Relaxed surfaces of TeMgGeO6 (P42nm)

Miller indices refer to the conventional cell with roughly a = 4.5 Å, c = 8.9 Å. A slab's termination, or an adsorbate's site, needn't be the most stable one. Unless it was free, the lattice is the bulk crystal's, which may come from another functional.

A (100) slab (6 Ge, 6 Mg, 36 O and 6 Te atoms), relaxed in r2SCAN:
54
Lattice="4.5537 0 0 0 8.925 0 0 0 27.5512" pbc="T T F"
O 1.748 0.235 6.985
O 1.697 5.782 6.963
O 1.341 3.011 7.211
Mg 2.252 7.51 7.92
Ge 2.071 1.495 8.068
Te 2.153 4.458 8.126
O 3.201 2.934 8.76
O 3.283 0.074 8.926
O 3.313 5.831 8.901
O 0.943 1.443 9.509
O 0.916 4.521 9.534
O 0.883 7.388 9.498
Te 4.531 8.905 10.337
Mg 4.476 2.963 10.38
Ge 4.521 5.934 10.369
O 3.57 4.531 11.232
O 3.675 7.387 11.192
O 3.576 1.393 11.267
O 1.318 0.053 11.737
O 1.295 5.862 11.741
O 1.373 2.94 11.803
Ge 2.243 1.449 12.624
Te 2.236 4.451 12.646
Mg 2.245 7.426 12.634
O 3.157 0.058 13.525
O 3.101 2.934 13.471
O 3.178 5.856 13.551
O 0.902 1.394 14
O 0.88 4.52 14.026
O 0.824 7.397 14.08
Mg 4.522 2.963 14.917
Ge 4.52 5.912 14.927
Te 4.513 8.913 14.906
O 3.65 7.402 15.748
O 3.572 1.4 15.81
O 3.595 4.515 15.814
O 1.293 0.068 16.319
O 1.299 5.855 16.284
O 1.398 2.924 16.359
Ge 2.244 1.472 17.182
Te 2.254 4.443 17.214
Mg 2.199 7.425 17.171
O 3.193 0.059 18.017
O 3.22 5.906 18.042
O 3.16 2.925 18.054
O 1.036 1.369 18.65
O 1.007 4.536 18.625
O 0.924 7.396 18.791
Te 4.43 8.921 19.425
Ge 4.347 5.957 19.484
Mg 4.529 3.047 19.632
O 3.618 7.474 20.34
O 3.974 1.32 20.589
O 4.024 4.697 20.566

A (110) slab (8 Ge, 8 Mg, 48 O and 8 Te atoms), relaxed in r2SCAN:
72
Lattice="6.4398 0 0 0 8.925 0 0 0 26.5919" pbc="T T F"
O 0 0.161 7.085
O 0 3.021 7.055
O 0 5.876 7.063
Ge 0 1.502 8.126
Mg 0 7.507 8.179
O 1.998 1.396 8.318
O 4.442 1.396 8.318
Te 0 4.511 8.253
O 2.012 4.583 8.322
O 4.428 4.583 8.322
O 2.041 7.403 8.397
O 4.399 7.403 8.397
Mg 3.22 3.002 8.522
Te 3.22 8.918 8.644
Ge 3.22 5.913 8.681
O 0 2.941 9.473
O 0 0.055 9.711
O 0 5.851 9.713
O 3.22 0.032 10.493
O 3.22 2.934 10.532
O 3.22 5.89 10.471
Mg 0 2.954 11.518
O 1.295 4.503 11.65
O 5.145 4.503 11.65
Ge 0 5.908 11.576
Te 0 8.905 11.591
O 1.323 1.405 11.664
O 5.116 1.405 11.664
O 1.206 7.381 11.682
O 5.234 7.381 11.682
Ge 3.22 1.467 11.803
Te 3.22 4.43 11.766
Mg 3.22 7.417 11.843
O 3.22 0.074 13.038
O 3.22 2.934 12.97
O 3.22 5.823 13.057
O 0 5.823 13.535
O 0 0.074 13.554
O 0 2.934 13.622
Mg 0 7.417 14.749
Ge 0 1.467 14.789
Te 0 4.43 14.826
O 1.896 1.405 14.928
O 4.543 1.405 14.928
O 1.925 4.503 14.942
O 4.514 4.503 14.942
O 2.014 7.381 14.91
O 4.426 7.381 14.91
Ge 3.22 5.908 15.016
Te 3.22 8.905 15.001
Mg 3.22 2.954 15.074
O 0 0.032 16.099
O 0 2.934 16.06
O 0 5.89 16.121
O 3.22 0.055 16.881
O 3.22 5.851 16.879
O 3.22 2.941 17.119
Ge 0 5.913 17.911
Te 0 8.918 17.948
Mg 0 3.002 18.07
O 1.179 7.403 18.195
O 5.26 7.403 18.195
O 1.222 1.396 18.274
O 5.218 1.396 18.274
Te 3.22 4.511 18.339
O 1.208 4.583 18.27
O 5.232 4.583 18.27
Mg 3.22 7.507 18.413
Ge 3.22 1.502 18.466
O 3.22 0.161 19.507
O 3.22 3.021 19.537
O 3.22 5.876 19.529

A (111) slab (8 Ge, 8 Mg, 48 O and 8 Te atoms), relaxed in r2SCAN with the first 28 atoms held:
72
Lattice="6.4398 0 0 3.2199 9.4881 0 0 0 26.1678" pbc="T T F"
Te 3.22 2.013 10.939
O 1.283 2.08 10.964
O 5.157 2.08 10.964
O 3.22 6.713 11.271
Ge 6.44 3.388 11.436
O 3.22 0.179 11.553
Mg 3.22 4.813 11.95
O 5.24 4.784 11.939
O 7.64 4.784 11.939
O 3.22 9.389 12.325
Te 6.44 6.21 12.454
O 3.22 2.894 12.646
O 5.134 7.535 12.932
O 7.746 7.535 12.932
Ge 3.22 7.586 12.95
O 6.44 2.688 13.218
Mg 6.44 9.011 13.464
O 3.22 5.842 13.685
Te 6.44 0.92 13.968
O 1.937 0.987 13.993
O 4.503 0.987 13.993
O 6.44 5.62 14.3
Ge 3.22 2.296 14.465
O 3.22 8.574 14.582
O 2.02 3.691 14.968
O 4.42 3.691 14.968
Mg 6.44 3.72 14.979
O 6.44 8.296 15.354
O 6.411 4.877 7.035
O 2.985 8.063 7.673
O 4.4 3.361 7.767
O 1.856 3.253 7.88
Te 6.355 3.318 7.998
Mg 8.03 9.48 7.958
O 6.223 1.477 8.145
O 6.575 8.091 8.275
Ge 3.137 4.384 8.543
Mg 6.413 6.14 8.661
O 4.383 5.883 8.837
O 1.978 5.814 8.915
O 3.278 1.035 9.289
Te 3.186 7.305 9.356
O 6.372 4.091 9.698
O 4.493 8.649 9.893
O 8.371 8.715 9.944
Ge 6.355 8.676 9.957
O 3.221 3.785 10.245
Mg 6.472 0.631 10.437
O 6.43 6.929 10.657
Te 3.22 5.11 15.44
O 6.44 1.857 15.653
O 4.521 6.39 16.011
O 8.36 6.391 16.011
Ge 6.44 6.546 15.974
O 3.22 1.553 16.214
Mg 3.221 7.84 16.71
O 6.44 4.74 16.819
Te 6.44 9.266 17.1
O 4.45 9.367 17.094
O 8.431 9.367 17.094
Ge 6.441 1.213 17.325
O 3.22 4.394 17.278
O 6.441 7.413 17.619
Mg 3.221 2.486 17.979
O 1.184 2.466 18.108
O 5.258 2.466 18.109
Te 6.441 3.999 18.547
O 3.221 7.112 18.573
O 3.221 0.645 18.704
Ge 3.221 5.462 18.744
O 1.629 4.772 19.421
O 4.813 4.772 19.421

A (210) slab (10 Ge, 10 Mg, 60 O and 10 Te atoms), relaxed in r2SCAN with the first 36 atoms held:
90
Lattice="8.925 0 0 0 10.1823 0 0 0 25.1361" pbc="T T F"
Ge 1.463 1.018 10.628
Te 4.463 1.018 10.628
Mg 7.44 1.018 10.628
O 1.409 2.834 11.233
O 4.535 2.856 11.24
O 7.409 2.935 11.267
O 0.072 7.533 11.447
O 5.872 7.541 11.425
O 2.946 7.507 11.526
Te 0 4.073 11.646
Mg 2.978 4.073 11.646
Ge 5.926 4.073 11.646
O 0.072 0.613 11.845
O 2.946 0.639 11.766
O 5.872 0.605 11.867
O 7.409 5.211 12.025
O 1.409 5.312 12.059
O 4.535 5.29 12.052
Ge 1.463 7.128 12.664
Te 4.463 7.128 12.664
Mg 7.44 7.128 12.664
O 1.409 8.943 13.269
O 4.535 8.965 13.277
O 7.409 9.044 13.303
O 0.072 3.46 13.484
O 5.872 3.468 13.462
O 2.946 3.434 13.562
Te 0 0 13.682
Mg 2.978 0 13.682
Ge 5.926 0 13.682
O 2.946 6.748 13.802
O 0.072 6.722 13.881
O 5.872 6.715 13.903
O 7.409 1.138 14.062
O 1.409 1.239 14.095
O 4.535 1.217 14.088
O 1.297 0.845 6.81
O 4.709 0.952 6.803
O 7.445 0.707 7.25
O 2.994 5.431 7.322
O 5.874 5.48 7.328
Mg 3.052 1.831 7.387
O 0.183 5.434 7.369
Ge 5.921 1.828 7.616
Te 8.917 1.846 7.606
O 7.413 3.091 7.675
O 1.434 3.132 7.825
O 4.544 3.175 7.922
Ge 1.519 4.943 8.343
Te 4.501 5.03 8.431
Mg 7.49 5.049 8.39
O 1.36 7.151 8.923
O 4.558 7.076 9.032
O 7.39 7.044 9.109
O 2.951 1.312 9.438
O 0.07 1.402 9.439
O 5.898 1.4 9.421
Mg 2.981 8.139 9.573
O 2.932 4.781 9.66
Ge 5.889 8.047 9.7
Te 8.899 8.099 9.677
O 0.084 4.687 9.827
O 5.86 4.71 9.849
O 7.381 9.284 9.897
O 1.363 9.421 9.909
O 4.567 9.367 9.898
Ge 1.459 2.967 14.814
Te 4.478 3.02 14.768
Mg 7.466 2.982 14.856
O 7.372 4.981 15.436
O 1.423 4.942 15.499
O 4.576 4.965 15.511
O 0.083 9.52 15.473
O 5.852 9.56 15.493
Ge 5.933 6.14 15.601
Mg 3.001 6.112 15.732
Te 8.916 6.153 15.677
O 2.954 9.564 15.658
O 0.154 2.687 15.93
O 2.972 2.7 15.896
O 5.819 2.64 15.953
O 7.351 7.253 16.271
O 4.602 7.228 16.385
O 1.438 7.292 16.37
Te 4.484 9.106 16.801
Ge 1.492 9.102 16.859
Mg 7.523 9.413 16.906
O 3.017 8.892 17.978
O 0.248 9.404 17.964
O 5.799 9.397 18.02
